Relaxed structures from a DFT study of the As vacancy at the As core of the 90° Shockley partial in GaAs (F-43m)

They can include metastable forms and reference structures, such as a clean host or a free molecule. Learned potentials proposed many of the starting structures, and made any amorphous part.

The defect in the dipole's cell (As287Ga288, charge +1), relaxed in r2SCAN:
575
Lattice="19.6274 -19.6999 0.0151 21.968 19.6999 -0.0305 0 0 16.0337" pbc="T T T"
As 20.428 -16.826 0.032
Ga 22.721 -16.003 0.023
As 15.683 -13.517 0.028
As 22.617 -13.548 0.013
Ga 18.008 -12.701 0.024
As 10.983 -10.241 0.028
As 17.973 -10.242 0.014
Ga 13.32 -9.404 0.006
Ga 20.293 -9.43 0.007
As 20.329 -6.971 0.003
Ga 8.594 -6.113 0.024
Ga 15.709 -6.132 0.002
As 8.5 -3.659 0.026
Ga 3.801 -2.867 0.028
Ga 18.2 -2.862 -0.005
As 18.555 -0.419 -0.005
Ga 1.09 0.415 0.048
As 21.153 2.876 -0.013
As 35.436 2.883 0.046
Ga 16.645 3.75 -0.008
Ga 37.767 3.726 0.018
As 30.626 6.081 0.026
As 16.712 6.186 -0.002
As 23.587 6.165 -0.009
Ga 19.003 6.997 -0.009
Ga 25.916 6.976 -0.003
Ga 32.953 6.974 0.014
As 19.018 9.446 0.001
As 25.949 9.436 -0.001
Ga 14.42 10.196 0.016
Ga 21.316 10.27 -0.005
Ga 28.275 10.259 0.014
As 21.27 12.726 0.001
As 28.245 12.723 0.002
Ga 16.654 13.51 0.019
Ga 23.576 13.546 -0.003
As 23.46 16.001 -0.002
Ga 18.806 16.833 0.023
As 36.166 -3.726 0.063
Ga 31.725 -3.489 0.108
As 3.433 -0.418 0.093
As 38.056 -0.414 0.055
Ga 7.905 0.393 0.067
Ga 35.692 0.429 0.141
Ga 30.586 3.587 0.102
As 14.386 12.645 0.053
Ga 13.894 0.615 0.266
Ga 11.649 0.603 1.302
Ga 12.18 -6.044 1.948
As 12.243 -3.564 1.855
As 29.171 -0.53 1.877
Ga 24.376 0.422 1.918
As 10.974 2.925 1.894
Ga 8.703 6.995 1.942
As 16.981 -16.804 2.043
Ga 19.288 -15.979 2.036
As 19.173 -13.527 2.024
As 26.044 -13.515 1.989
Ga 14.495 -12.712 2.035
Ga 21.479 -12.714 2.016
As 21.441 -10.257 2.009
As 28.3 -10.271 1.981
As 14.477 -10.238 2.019
Ga 30.61 -9.529 1.991
Ga 9.82 -9.381 2.038
Ga 16.813 -9.417 2.02
Ga 23.742 -9.435 2.005
As 30.585 -7.095 1.993
As 16.848 -6.952 2.02
As 23.773 -6.979 1.998
As 9.829 -6.892 2.023
Ga 26.077 -6.176 1.994
Ga 19.185 -6.143 2.009
As 5.017 -3.671 2.039
As 19.319 -3.684 2.009
As 26.193 -3.714 1.98
Ga 21.657 -2.851 1.989
Ga 28.503 -2.923 2.009
Ga 14.689 -2.805 1.977
As 22.011 -0.405 1.972
Ga 17.512 0.414 2.022
Ga 39.244 0.439 2.012
As 4.236 2.868 2.011
As 17.724 2.871 1.995
As 24.657 2.872 1.972
Ga 6.492 3.744 1.966
Ga 20.025 3.704 1.993
Ga 27.028 3.668 1.985
Ga 13.216 3.814 1.964
As 27.101 6.135 1.991
As 34.124 6.126 2.018
As 13.271 6.233 1.994
As 20.129 6.16 1.995
Ga 29.451 6.931 2.036
Ga 15.573 6.982 2.001
Ga 22.436 6.992 1.995
As 15.577 9.422 2.014
As 22.469 9.45 2
As 29.471 9.422 2.014
Ga 17.862 10.252 2.003
Ga 24.785 10.273 2.001
As 17.816 12.705 2.011
As 24.755 12.734 2.003
Ga 20.104 13.536 2.004
Ga 27.075 13.569 2.008
As 19.982 15.99 2.005
Ga 22.268 16.822 1.998
As 21.933 19.277 2.006
Ga 32.856 -6.279 2.079
Ga 7.34 -2.793 2.072
Ga 35.025 -2.838 2.051
As 34.345 -0.456 2.054
As 15.22 -0.397 2.056
Ga 4.637 0.419 2.08
As 31.827 2.735 2.095
Ga 34.21 3.65 2.051
As 32.807 -3.793 2.2
As 7.022 -0.342 2.211
Ga 31.605 0.289 2.543
As 11.759 -0.361 3.636
Ga 27.838 0.366 3.785
Ga 11.193 -2.748 3.917
As 25.48 -0.425 3.914
Ga 35.725 0.423 3.92
Ga 9.861 3.791 3.924
As 9.847 6.223 3.938
As 20.436 -16.822 4.038
Ga 22.731 -15.999 4.034
As 15.691 -13.522 4.034
As 22.618 -13.547 4.021
Ga 18.012 -12.704 4.028
Ga 24.909 -12.731 4.009
As 24.862 -10.283 4.005
As 10.985 -10.246 4.038
As 17.979 -10.247 4.019
Ga 27.156 -9.494 3.991
Ga 13.31 -9.374 4.015
Ga 20.298 -9.433 4.013
As 27.151 -7.058 3.996
As 20.335 -6.975 4.006
As 13.327 -6.888 3.989
Ga 29.457 -6.358 4.006
Ga 15.686 -6.101 4.022
Ga 22.647 -6.148 3.999
Ga 8.671 -5.997 4.034
As 29.449 -3.942 3.996
As 22.779 -3.691 3.986
As 36.193 -3.724 4.019
As 15.785 -3.636 4.027
As 8.696 -3.491 4.039
Ga 3.774 -2.878 4.031
Ga 25.095 -2.867 3.972
Ga 18.169 -2.842 4.009
As 3.428 -0.423 4.032
As 38.094 -0.409 3.982
Ga 1.109 0.422 4.018
Ga 14.061 0.394 4.043
Ga 20.892 0.425 4.003
As 28.199 2.807 3.986
As 14.291 2.868 3.951
As 21.165 2.878 3.989
As 35.445 2.877 4.035
As 7.575 2.992 3.995
Ga 16.584 3.683 3.992
Ga 23.496 3.707 3.976
Ga 37.768 3.724 4.013
As 16.683 6.14 4.001
As 23.601 6.168 3.989
Ga 12.137 7.006 3.995
Ga 18.979 6.968 3.997
Ga 25.931 6.988 3.991
Ga 32.951 6.966 4.026
As 12.125 9.436 3.999
As 19.005 9.424 4.001
As 25.971 9.458 3.999
Ga 14.426 10.207 4.014
Ga 21.303 10.257 4.003
Ga 28.304 10.298 4.008
As 14.404 12.65 4.044
As 21.26 12.713 4.006
As 28.305 12.783 4.004
Ga 16.669 13.52 4.009
Ga 23.564 13.536 4.004
As 23.441 15.99 4.002
Ga 18.827 16.838 4
As 18.542 -0.401 4.063
Ga 30.616 3.559 4.094
As 30.626 6.064 4.053
Ga 31.642 -3.061 4.262
Ga 8.064 0.601 4.296
As 31.236 -0.672 4.859
Ga 10.306 0.591 5.331
As 28.893 -0.618 5.749
Ga 24.367 0.436 5.93
As 10.943 2.914 5.905
As 16.966 -16.813 6.05
Ga 19.278 -15.99 6.044
As 19.167 -13.535 6.035
As 26.043 -13.512 6.026
Ga 14.518 -12.686 6.034
Ga 21.475 -12.721 6.027
As 21.434 -10.265 6.019
As 28.306 -10.271 5.994
As 14.49 -10.221 6.016
Ga 30.607 -9.499 6.021
Ga 9.818 -9.383 6.037
Ga 16.823 -9.413 6.02
Ga 23.734 -9.445 6.007
As 30.604 -7.068 6.027
As 16.859 -6.955 6.01
As 23.756 -6.994 6.005
As 9.826 -6.894 6.037
Ga 26.058 -6.205 6
Ga 19.193 -6.145 6.008
Ga 12.175 -6.044 6.013
As 26.129 -3.755 5.992
As 4.99 -3.7 6.027
As 19.327 -3.69 5.998
As 12.23 -3.559 6.01
Ga 28.424 -3.018 5.971
Ga 21.663 -2.856 5.988
Ga 35.091 -2.917 6.038
Ga 7.299 -2.812 6.023
As 34.838 -0.453 5.994
As 22.034 -0.412 5.982
Ga 39.26 0.432 5.982
As 4.231 2.873 6.026
As 17.704 2.868 6
As 24.642 2.882 5.98
Ga 6.498 3.747 6.024
Ga 13.235 3.704 5.965
Ga 20.019 3.693 5.99
Ga 26.999 3.686 5.963
As 27.089 6.149 5.993
As 13.259 6.155 5.982
As 20.124 6.154 5.999
As 34.164 6.167 6.027
Ga 8.708 6.988 5.959
Ga 15.552 6.961 6.001
Ga 22.435 6.98 5.994
Ga 29.433 6.958 6.026
As 15.568 9.408 6.014
As 22.465 9.439 6.003
As 29.463 9.44 6.015
Ga 17.86 10.235 6.003
Ga 24.781 10.259 6.002
As 17.821 12.686 6.002
As 24.744 12.718 6.006
Ga 20.105 13.536 6.009
Ga 27.061 13.546 6.002
As 19.986 15.993 6.004
Ga 22.273 16.828 6.007
As 21.974 19.289 6.001
Ga 32.896 -6.302 6.08
Ga 14.645 -2.777 6.054
As 6.741 -0.403 6.104
Ga 4.458 0.41 6.071
Ga 17.339 0.422 6.06
As 31.935 2.817 6.146
Ga 34.257 3.708 6.056
As 32.889 -3.87 6.154
As 14.945 -0.329 6.192
Ga 32.622 0.457 6.508
As 10.192 -0.389 7.645
Ga 10.812 -2.774 7.919
As 25.5 -0.421 7.909
Ga 27.872 0.428 7.85
Ga 9.874 3.758 7.925
Ga 22.724 -15.999 8.042
As 15.685 -13.521 8.043
As 22.624 -13.542 8.031
Ga 18.008 -12.703 8.04
Ga 24.906 -12.687 8.018
As 10.983 -10.242 8.046
As 17.972 -10.244 8.03
As 24.876 -10.242 8.012
Ga 13.317 -9.405 8.022
Ga 20.291 -9.432 8.023
Ga 27.179 -9.45 7.996
As 20.324 -6.973 8.018
As 27.196 -7 8.002
As 13.357 -6.934 7.995
Ga 22.638 -6.152 8.009
Ga 29.497 -6.216 8.017
Ga 8.591 -6.111 8.041
Ga 15.707 -6.132 8.017
As 29.562 -3.756 8.002
As 36.226 -3.789 8.022
As 8.497 -3.657 8.043
As 15.838 -3.677 8.008
As 22.761 -3.691 8.001
Ga 3.798 -2.87 8.046
Ga 18.198 -2.862 8.005
Ga 25.075 -2.863 7.985
As 18.559 -0.419 8.001
As 38.232 -0.43 8.021
Ga 20.885 0.427 7.97
Ga 35.942 0.4 7.968
As 7.629 2.872 8.005
As 21.153 2.877 7.996
As 28.19 2.86 7.959
As 14.366 2.996 8.001
Ga 23.483 3.708 7.985
Ga 37.765 3.724 8.033
Ga 16.647 3.751 8.005
As 30.607 6.111 8.036
As 9.84 6.193 7.957
As 16.712 6.188 8.007
As 23.587 6.163 8.001
Ga 12.138 6.963 7.984
Ga 19.004 6.998 8.005
Ga 25.917 6.973 8.001
Ga 32.943 6.972 8.024
As 12.133 9.395 7.991
As 19.016 9.447 8.012
As 25.946 9.435 8.01
Ga 14.428 10.187 8.028
Ga 21.315 10.268 8.01
Ga 28.272 10.259 8.02
As 21.269 12.723 8.014
As 28.242 12.724 8.015
Ga 16.684 13.468 8.013
Ga 23.575 13.544 8.014
As 23.457 15.999 8.014
Ga 18.848 16.805 8.022
As 20.431 -16.825 8.051
As 3.437 -0.419 8.116
Ga 1.099 0.416 8.073
Ga 7.899 0.392 8.086
As 35.453 2.837 8.05
Ga 30.589 3.63 8.072
As 14.407 12.625 8.064
Ga 31.869 -3.027 8.196
Ga 13.898 0.613 8.281
As 32.448 -0.647 8.74
Ga 11.651 0.601 9.319
As 34.708 -0.608 9.837
As 12.245 -3.563 9.871
As 28.749 -0.475 9.91
Ga 24.327 0.432 9.925
As 10.976 2.922 9.91
As 19.171 -13.532 10.041
As 26.043 -13.517 10.006
Ga 14.477 -12.734 10.045
Ga 21.478 -12.717 10.032
As 14.468 -10.254 10.034
As 21.437 -10.262 10.024
As 28.301 -10.274 9.995
Ga 30.61 -9.534 10.003
Ga 16.804 -9.427 10.036
Ga 23.738 -9.439 10.018
As 30.599 -7.104 10.001
As 16.841 -6.96 10.036
As 23.762 -6.986 10.011
As 9.828 -6.888 10.039
Ga 26.063 -6.184 9.998
Ga 19.177 -6.149 10.023
Ga 12.181 -6.043 9.964
As 19.306 -3.688 10.024
As 26.153 -3.724 9.989
Ga 35.109 -3.026 10.04
Ga 21.639 -2.854 10.001
Ga 28.449 -2.938 9.982
Ga 14.692 -2.804 9.993
As 21.979 -0.406 9.985
Ga 17.523 0.414 10.037
Ga 39.26 0.439 10.043
As 4.234 2.866 10.031
As 17.727 2.873 10.01
As 24.639 2.877 9.986
Ga 34.159 3.586 10.038
Ga 6.491 3.742 9.984
Ga 20.029 3.703 10.008
Ga 27.004 3.679 9.987
Ga 13.218 3.81 9.98
As 27.09 6.145 10.005
As 34.103 6.084 10.022
As 13.274 6.228 10.008
As 20.13 6.161 10.012
Ga 8.701 6.993 9.957
Ga 15.578 6.973 10.016
Ga 22.439 6.988 10.011
Ga 29.433 6.96 10.039
As 15.583 9.408 10.027
As 22.467 9.448 10.018
As 29.463 9.441 10.028
Ga 17.868 10.243 10.024
Ga 24.784 10.269 10.018
As 17.823 12.693 10.031
As 24.751 12.731 10.023
Ga 20.11 13.526 10.025
Ga 27.072 13.565 10.026
As 19.99 15.98 10.029
Ga 22.273 16.817 10.023
As 21.943 19.273 10.042
As 16.983 -16.81 10.06
Ga 19.291 -15.983 10.055
Ga 9.818 -9.377 10.05
Ga 32.884 -6.338 10.101
As 5.012 -3.673 10.06
Ga 7.336 -2.795 10.092
As 15.228 -0.396 10.072
Ga 4.628 0.417 10.107
As 31.7 2.777 10.127
As 32.869 -3.908 10.2
As 7.015 -0.343 10.232
Ga 30.984 0.41 10.353
As 11.765 -0.361 11.652
Ga 11.195 -2.748 11.933
Ga 27.636 0.412 11.88
Ga 9.861 3.786 11.939
As 22.614 -13.551 12.038
As 15.677 -13.536 12.046
Ga 18.003 -12.715 12.042
Ga 24.906 -12.735 12.025
As 17.97 -10.257 12.035
As 24.857 -10.289 12.019
As 10.983 -10.249 12.049
Ga 27.151 -9.502 12.003
Ga 13.309 -9.376 12.029
Ga 20.289 -9.441 12.027
As 27.14 -7.066 12.002
As 20.323 -6.983 12.022
As 13.326 -6.89 12.005
Ga 29.446 -6.374 11.997
Ga 22.632 -6.157 12.011
Ga 15.685 -6.102 12.039
As 29.432 -3.956 11.961
As 22.749 -3.699 12.002
As 15.785 -3.637 12.045
Ga 25.056 -2.877 11.984
Ga 18.169 -2.843 12.029
As 25.346 -0.424 11.968
As 38.048 -0.429 11.994
Ga 20.895 0.425 12.035
Ga 35.677 0.422 11.991
As 28.14 2.833 12.016
As 14.294 2.867 11.968
As 21.165 2.877 12.011
As 35.416 2.868 12.037
As 7.576 2.988 12.011
Ga 16.588 3.681 12.011
Ga 23.495 3.705 12.003
Ga 37.762 3.709 12.023
As 16.685 6.137 12.021
As 9.846 6.218 11.952
As 23.6 6.166 12.012
Ga 12.137 6.996 12.01
Ga 18.981 6.968 12.019
Ga 25.93 6.987 12.014
Ga 32.945 6.963 12.027
As 12.127 9.423 12.009
As 19.003 9.425 12.029
As 25.97 9.456 12.019
Ga 14.436 10.166 12.039
Ga 21.303 10.256 12.025
Ga 28.301 10.3 12.03
As 21.257 12.713 12.034
As 28.304 12.784 12.024
Ga 16.681 13.483 12.046
Ga 23.562 13.534 12.027
As 23.436 15.989 12.032
Ga 18.836 16.818 12.031
As 20.434 -16.826 12.06
Ga 22.729 -16.002 12.053
Ga 8.671 -5.997 12.051
As 36.215 -3.761 12.074
As 8.697 -3.491 12.056
Ga 3.77 -2.88 12.056
As 3.414 -0.426 12.064
As 18.544 -0.401 12.086
Ga 1.088 0.417 12.063
Ga 14.067 0.394 12.061
Ga 30.537 3.648 12.088
As 30.596 6.121 12.073
As 14.424 12.597 12.062
Ga 31.646 -3.114 12.159
Ga 8.067 0.598 12.313
As 31.087 -0.714 12.608
Ga 10.31 0.59 13.346
As 28.85 -0.629 13.736
Ga 28.389 -3.037 13.916
Ga 32.57 0.573 13.926
As 10.944 2.914 13.922
As 26.04 -13.517 14.042
Ga 14.52 -12.686 14.05
Ga 21.468 -12.728 14.043
As 21.426 -10.272 14.035
As 28.3 -10.282 14.007
As 14.489 -10.222 14.031
Ga 23.726 -9.454 14.02
Ga 30.603 -9.52 14.028
Ga 16.822 -9.415 14.037
As 30.587 -7.088 14.024
As 16.858 -6.957 14.028
As 23.742 -7.002 14.017
Ga 26.042 -6.217 14.002
Ga 19.192 -6.147 14.027
Ga 12.177 -6.045 14.029
As 26.1 -3.766 13.996
As 4.993 -3.702 14.046
As 19.326 -3.691 14.021
As 12.232 -3.56 14.027
Ga 21.662 -2.859 14.019
Ga 7.302 -2.813 14.04
As 22.023 -0.414 14.032
Ga 24.351 0.436 14.017
Ga 39.157 0.422 14.047
As 4.232 2.871 14.044
As 17.704 2.867 14.022
As 24.634 2.882 14.018
Ga 6.499 3.743 14.04
Ga 13.235 3.703 13.982
Ga 20.02 3.691 14.014
Ga 26.987 3.692 14.011
As 13.258 6.154 14
As 20.125 6.152 14.02
As 27.086 6.153 14.028
As 34.159 6.179 14.036
Ga 8.706 6.979 13.973
Ga 15.555 6.952 14.027
Ga 22.436 6.979 14.016
As 15.57 9.398 14.048
As 22.466 9.437 14.024
As 29.462 9.445 14.044
Ga 17.857 10.238 14.035
Ga 24.782 10.258 14.024
As 24.745 12.716 14.026
Ga 20.099 13.541 14.038
Ga 27.063 13.545 14.023
As 19.972 16.002 14.05
Ga 22.262 16.832 14.038
As 21.907 19.287 14.037
As 16.952 -16.816 14.068
Ga 19.272 -15.997 14.06
As 19.157 -13.541 14.051
Ga 9.819 -9.385 14.053
As 9.828 -6.896 14.052
Ga 32.89 -6.357 14.07
As 32.862 -3.896 14.095
Ga 35.069 -2.944 14.071
Ga 14.647 -2.777 14.072
As 34.735 -0.468 14.094
As 6.744 -0.404 14.121
Ga 4.463 0.409 14.089
Ga 17.34 0.421 14.083
As 31.902 2.886 14.109
Ga 34.261 3.727 14.071
Ga 29.427 6.966 14.066
As 17.814 12.694 14.054
As 14.945 -0.329 14.212
As 10.196 -0.39 15.659
Ga 10.814 -2.775 15.935
Ga 9.875 3.76 15.942
Ga 24.899 -12.699 16.034
As 24.86 -10.258 16.028
Ga 27.162 -9.484 16.011
As 27.148 -7.04 16.014
As 13.358 -6.934 16.012
Ga 29.447 -6.314 16.021
Ga 22.645 -6.151 16.029
As 29.41 -3.848 15.988
As 15.839 -3.677 16.027
As 22.779 -3.689 16.024
Ga 25.099 -2.86 16.015
As 25.587 -0.428 15.954
Ga 20.879 0.425 16.011
Ga 28.019 0.373 15.95
As 28.205 2.827 15.991
As 7.63 2.873 16.022
As 14.365 2.997 16.02
Ga 23.482 3.711 16.019
As 9.84 6.194 15.974
Ga 12.138 6.966 16.002
As 12.127 9.399 16.009
